Relaxed crystal structures

TaNbW2S8 (Pmm2), relaxed in r2SCAN+D4:
{"group": "Pmm2", "cell": {"a": 3.26, "b": 12.373, "c": 5.656}, "sites": [["Ta", "1a", 0, 0, 0], ["Nb", "1b", 0, 0.5, 0.3454], ["W", "1c", 0.5, 0, 0.5081], ["W", "1d", 0.5, 0.5, 0.835], ["S", "2g", 0, 0.1235, 0.3424], ["S", "2g", 0, 0.3767, 1.0008], ["S", "2h", 0.5, 0.126, 0.8344], ["S", "2h", 0.5, 0.3736, 0.5115]]}

Cu2WS4 (I-42m), relaxed in r2SCAN+D4:
{"group": "I-42m", "cell": {"a": 5.399, "c": 10.192}, "sites": [["W", "2a", 0, 0, 0], ["Cu", "4c", 0, 0.5, 0], ["S", "8i", 0.2386, 0.2386, 0.1263]]}

Cu2WS7 (P21), relaxed in r2SCAN+D4:
{"group": "P2_1", "cell": {"a": 5.386, "b": 5.41, "c": 16.149, "beta": 95.12}, "sites": [["W", "2a", 0.7079, 0.813, 0.3413], ["Cu", "2a", 0.2082, 0.814, 0.3418], ["Cu", "2a", 0.7072, 0.3129, 0.3415], ["S", "2a", 0.9268, 0.574, 0.2619], ["S", "2a", 0.4473, 0.0512, 0.2611], ["S", "2a", 0.4908, 0.5749, 0.4216], ["S", "2a", 0.9672, 0.0518, 0.4216], ["S", "2a", 0.8538, 0.1677, 0.0846], ["S", "2a", 0.2189, 0.2408, 0.0633], ["S", "2a", -0.2038, 0.7966, 0.0632]]}

WMoS8 (P1), relaxed in r2SCAN+D4:
{"group": "P1", "cell": {"a": 5.497, "b": 6.346, "c": 13.622, "alpha": 97.02, "beta": 97.71, "gamma": 90.18}, "sites": [["W", "1a", 0, 0, 0], ["W", "1a", 0.0006, 0.4998, 0.0001], ["Mo", "1a", 0.4983, 0.2504, -0.0006], ["Mo", "1a", 0.498, 0.7498, 0.0002], ["S", "1a", 0.3714, 0.032, 0.1159], ["S", "1a", 0.3712, 0.5298, 0.1164], ["S", "1a", 0.8713, 0.2802, 0.1162], ["S", "1a", 0.871, 0.7799, 0.116], ["S", "1a", 0.2934, 0.9685, 0.8843], ["S", "1a", 0.2927, 0.47, 0.8834], ["S", "1a", 0.7947, 0.2194, 0.8835], ["S", "1a", 0.7941, 0.719, 0.8837], ["S", "1a", 0.3477, 0.2394, 0.54], ["S", "1a", 0.3074, 0.073, 0.6571], ["S", "1a", 0.9492, 0.9625, 0.6387], ["S", "1a", 0.9401, 0.6434, 0.5897], ["S", "1a", 0.8563, 0.5918, 0.4366], ["S", "1a", 1.1723, 0.5921, 0.3722], ["S", "1a", 0.2265, -0.1078, 0.3345], ["S", "1a", 0.5015, 0.0436, 0.4348]]}

Cu2WS7 (Cm), relaxed in r2SCAN+D4:
{"group": "Cm", "cell": {"a": 7.699, "b": 7.578, "c": 15.971, "beta": 94.32}, "sites": [["W", "2a", 0.288, 0, 0.3379], ["W", "2a", 0.8382, 0, 0.6582], ["Cu", "4b", 0.5382, 0.2499, 0.3375], ["Cu", "4b", 0.0879, 0.2502, 0.6574], ["S", "4b", 0.2757, 0.2407, 0.2573], ["S", "2a", 0.5372, 0, 0.419], ["S", "2a", 0.0641, 0, 0.4189], ["S", "4b", 0.8253, 0.2404, 0.5773], ["S", "2a", 0.0874, 0, 0.7388], ["S", "2a", 0.6148, 0, 0.7394], ["S", "2a", 0.9038, 0, 0.0798], ["S", "4b", 0.0562, 0.2169, 0.0606], ["S", "4b", 1.0234, 0.2833, 0.9349], ["S", "2a", 0.3633, 0, 0.9246]]}

Li2WS4 (I-42m), relaxed in r2SCAN+D4:
{"group": "I-42m", "cell": {"a": 6.096, "c": 9.323}, "sites": [["W", "2a", 0, 0, 0], ["Li", "4c", 0, 0.5, 0], ["S", "8i", 0.2116, 0.2116, 0.1312]]}

W3Se2S12 (P1), relaxed in r2SCAN+D4:
{"group": "P1", "cell": {"a": 5.443, "b": 5.52, "c": 15.587, "alpha": 95.36, "beta": 85.63, "gamma": 119.43}, "sites": [["W", "1a", 0, 0, 0], ["W", "1a", 0.333, 0.666, -0.0002], ["W", "1a", 0.6668, 0.3329, 0.0002], ["S", "1a", 0.3228, 0.0198, 0.1002], ["S", "1a", -0.0101, 0.3545, 0.1009], ["S", "1a", 0.656, 0.6877, 0.1008], ["S", "1a", 0.3462, -0.0208, 0.8992], ["S", "1a", 0.0122, 0.3122, 0.8993], ["S", "1a", 0.6793, 0.6449, 0.8998], ["S", "1a", 0.7095, 0.3853, 0.4182], ["S", "1a", 0.8003, 0.065, 0.4177], ["Se", "1a", 0.0591, 0.0395, 0.3055], ["S", "1a", 0.507, 0.3764, 0.3126], ["S", "1a", 0.1989, 0.9103, 0.5798], ["S", "1a", 0.2887, 0.5901, 0.581], ["S", "1a", 0.4935, 0.6051, 0.6871], ["Se", "1a", 0.9413, 0.9421, 0.6914]]}

W3Te2S12 (P1), relaxed in r2SCAN+D4:
{"group": "P1", "cell": {"a": 5.459, "b": 5.524, "c": 16.004, "alpha": 95.08, "beta": 86.53, "gamma": 119.18}, "sites": [["W", "1a", 0, 0, 0], ["W", "1a", 0.3331, 0.6659, -0.0002], ["W", "1a", 0.6671, 0.3332, 0.0001], ["S", "1a", 0.3285, 0.0216, 0.0974], ["S", "1a", 0.995, 0.3559, 0.0979], ["S", "1a", 0.6611, 0.6886, 0.0978], ["S", "1a", 0.3416, 0.9785, 0.9022], ["S", "1a", 0.0076, 0.3117, 0.9022], ["S", "1a", 0.6743, 0.6445, 0.9025], ["S", "1a", 0.7156, 0.3815, 0.4201], ["S", "1a", 0.7954, 0.0534, 0.4199], ["Te", "1a", 0.0544, 0.0167, 0.2979], ["S", "1a", 0.5385, 0.3819, 0.3119], ["S", "1a", 0.2161, 0.9057, 0.5758], ["S", "1a", 0.2948, 0.5775, 0.5764], ["S", "1a", 0.473, 0.5808, 0.685], ["Te", "1a", 0.9567, 0.9473, 0.6969]]}

W3Se2S14 (P1), relaxed in r2SCAN+D4:
{"group": "P1", "cell": {"a": 5.487, "b": 5.546, "c": 16.985, "alpha": 79.66, "beta": 97.94, "gamma": 119.48}, "sites": [["W", "1a", 0, 0, 0], ["W", "1a", 0.3332, 0.6662, 0.0002], ["W", "1a", 0.667, 0.3329, 0.0004], ["S", "1a", 0.3529, 0.9574, 0.0929], ["S", "1a", 1.0203, 0.2913, 0.0936], ["S", "1a", 0.6867, 0.6248, 0.0935], ["S", "1a", 0.3157, 0.0421, 0.9067], ["S", "1a", -0.0177, 0.376, 0.9072], ["S", "1a", 0.6484, 0.7073, 0.9073], ["Se", "1a", 1.1546, 0.8427, 0.2819], ["S", "1a", 0.6052, 0.1713, 0.2894], ["Se", "1a", 0.8396, 0.1127, 0.398], ["S", "1a", 0.9553, 0.7829, 0.3909], ["S", "1a", 0.7314, 0.5185, 0.5827], ["S", "1a", 0.3973, 0.869, 0.5822], ["S", "1a", 0.3254, 0.2078, 0.5636], ["S", "1a", 0.47, 0.8127, 0.7047], ["S", "1a", 0.8017, 0.4593, 0.7054], ["S", "1a", 0.8781, 0.1244, 0.7215]]}

VWS8 (P1), relaxed in r2SCAN+D4:
{"group": "P1", "cell": {"a": 5.51, "b": 6.33, "c": 13.483, "alpha": 97.12, "beta": 97.75, "gamma": 90.2}, "sites": [["W", "1a", 0, 0, 0], ["W", "1a", 0.0007, 0.4998, 0.0001], ["V", "1a", 0.4819, 0.2504, -0.0007], ["V", "1a", 0.4817, 0.7497, 0.0003], ["S", "1a", 0.3701, 0.0318, 0.1145], ["S", "1a", 0.3698, 0.5297, 0.1151], ["S", "1a", 0.8576, 0.2797, 0.1142], ["S", "1a", 0.8572, 0.7794, 0.1139], ["S", "1a", 0.2938, 0.9686, 0.8857], ["S", "1a", 0.2928, 0.4701, 0.8846], ["S", "1a", 0.7829, 0.2197, 0.8855], ["S", "1a", 0.7824, 0.7193, 0.8856], ["S", "1a", 0.3418, 0.239, 0.5388], ["S", "1a", 0.3018, 0.0723, 0.657], ["S", "1a", 0.9439, 0.9622, 0.6388], ["S", "1a", 0.9337, 0.6421, 0.5895], ["S", "1a", 0.8488, 0.5895, 0.4348], ["S", "1a", 0.163, 0.59, 0.3692], ["S", "1a", 0.2159, 0.8913, 0.3313], ["S", "1a", 0.4931, 0.0422, 0.4319]]}

WMoS8 (P-1), relaxed in r2SCAN+D4:
{"group": "P-1", "cell": {"a": 5.504, "b": 6.345, "c": 25.912, "alpha": 86.83, "beta": 92.47, "gamma": 90.05}, "sites": [["W", "2i", 0.8591, 0.9727, 0.1212], ["W", "2i", 0.8591, 0.4722, 0.1212], ["Mo", "2i", 0.357, 0.2231, 0.1209], ["Mo", "2i", 0.3561, 0.7228, 0.1211], ["S", "2i", 0.2036, 0.9605, 0.1812], ["S", "2i", 0.2033, 0.4587, 0.1814], ["S", "2i", 0.7033, 0.2085, 0.1814], ["S", "2i", 0.7026, 0.7086, 0.1811], ["S", "2i", 0.178, 0.9864, 0.0607], ["S", "2i", 0.1778, 0.4866, 0.0608], ["S", "2i", 0.68, 0.2361, 0.0609], ["S", "2i", 0.6794, 0.7359, 0.061], ["S", "2i", 0.0582, 0.9867, 0.4055], ["S", "2i", -0.0185, 0.7609, 0.4626], ["S", "2i", 0.6279, 0.6698, 0.4497], ["S", "2i", 0.6225, 0.3757, 0.4201], ["S", "2i", 0.5945, 0.3972, 0.3406], ["S", "2i", 0.934, 0.4239, 0.3115], ["S", "2i", 0.9974, 0.7407, 0.2949], ["S", "2i", 0.2418, 0.8448, 0.3495]]}

WMoS8 (Pc), relaxed in r2SCAN+D4:
{"group": "Pc", "cell": {"a": 13.405, "b": 6.348, "c": 11, "beta": 91.8}, "sites": [["W", "2a", 0, 0.0001, 0], ["W", "2a", 0.0006, 0.4992, -0.0002], ["Mo", "2a", -0.0007, 0.2507, 0.7513], ["Mo", "2a", 0.0001, 0.7502, 0.7512], ["S", "2a", 0.1157, 0.0017, 0.8382], ["S", "2a", 0.1165, 0.4997, 0.8383], ["S", "2a", 0.8833, -0.0003, 0.8299], ["S", "2a", 0.8833, 0.5008, 0.8301], ["S", "2a", 0.1157, 0.2503, 0.5888], ["S", "2a", 0.1166, 0.7509, 0.5883], ["S", "2a", 0.8845, 0.2513, 0.5788], ["S", "2a", 0.8841, 0.7496, 0.5793], ["S", "2a", 0.5383, 0.117, 0.9814], ["S", "2a", 0.6582, 0.9285, 0.0271], ["S", "2a", 0.6362, 0.816, 0.1995], ["S", "2a", 0.5798, 0.5154, 0.1909], ["S", "2a", 0.4265, 0.5274, 0.1919], ["S", "2a", 0.3705, 0.5202, 0.0162], ["S", "2a", 0.3346, 0.823, 0.9645], ["S", "2a", 0.4467, 0.9471, 0.8645]]}

WMoS8 (P1), relaxed in r2SCAN+rVV10:
{"group": "P1", "cell": {"a": 5.492, "b": 6.34, "c": 13.521, "alpha": 97.05, "beta": 97.9, "gamma": 90.15}, "sites": [["W", "1a", 0, 0, 0], ["W", "1a", 0.0007, 0.4998, 0.0001], ["Mo", "1a", 0.4983, 0.2505, -0.0007], ["Mo", "1a", 0.498, 0.7497, 0.0002], ["S", "1a", 0.3726, 0.0324, 0.1169], ["S", "1a", 0.3724, 0.5299, 0.1175], ["S", "1a", 0.8722, 0.2804, 0.1173], ["S", "1a", 0.8719, 0.7801, 0.1171], ["S", "1a", 0.2925, 0.9682, 0.8833], ["S", "1a", 0.2917, 0.4699, 0.8822], ["S", "1a", 0.7939, 0.2193, 0.8823], ["S", "1a", 0.7931, 0.7188, 0.8825], ["S", "1a", 0.3531, 0.241, 0.5402], ["S", "1a", 0.3112, 0.0735, 0.6577], ["S", "1a", 0.951, 0.965, 0.6381], ["S", "1a", 0.94, 0.6445, 0.5901], ["S", "1a", 0.8584, 0.5904, 0.4355], ["S", "1a", 0.1768, 0.5911, 0.3722], ["S", "1a", 0.2298, 0.8917, 0.3338], ["S", "1a", 0.5068, 0.0437, 0.4345]]}
